Relaxed point defects in OsTa3 (Pm-3n)

Each is one defect in a periodic cell, named by the atoms that it adds and removes. Nearby atoms may have rearranged, and its site needn't be the most stable one. Unless it was free, the lattice is the bulk crystal's, which may come from another functional.

One interstitial H atom (HOs8Ta24), relaxed in r2SCAN with the lattice free:
33
Lattice="5.1457 -5.1462 -5.1462 -10.2919 0 10.2919 -10.2919 10.2919 0" pbc="T T T"
Os 2.57 -2.576 -2.58
Ta -1.288 -0.007 -2.581
Os -2.576 2.568 -2.577
Ta -6.445 5.132 -2.566
Ta -0.005 -2.579 -1.292
Ta -5.138 2.566 -1.292
Ta -2.577 -1.29 -0.009
Os -0.033 -0.035 -0.037
Ta -2.578 1.283 -0.004
Ta -7.714 3.854 -0.001
Os -5.145 5.142 -0.001
Ta -7.718 6.427 -0.006
Ta -5.146 2.572 1.283
Ta -10.292 7.713 1.282
Os -2.574 -2.578 2.567
Ta -6.436 0 2.574
Ta -3.863 -0.004 2.57
Os -7.716 2.574 2.573
Ta -9.006 5.144 2.57
Ta -11.58 5.152 2.565
Ta -5.158 -2.564 3.843
Ta -10.29 2.576 3.853
Os -5.148 0.001 5.144
Ta -7.719 1.284 5.143
Ta -12.855 3.845 5.13
Os -10.29 5.145 5.14
Ta -12.811 6.428 5.114
Ta -7.724 -1.29 5.151
H -14.465 6.117 6.116
Ta -10.294 2.572 6.425
Ta -15.466 7.771 6.426
Ta -9.007 -0.002 7.711
Ta -14.154 5.116 7.769
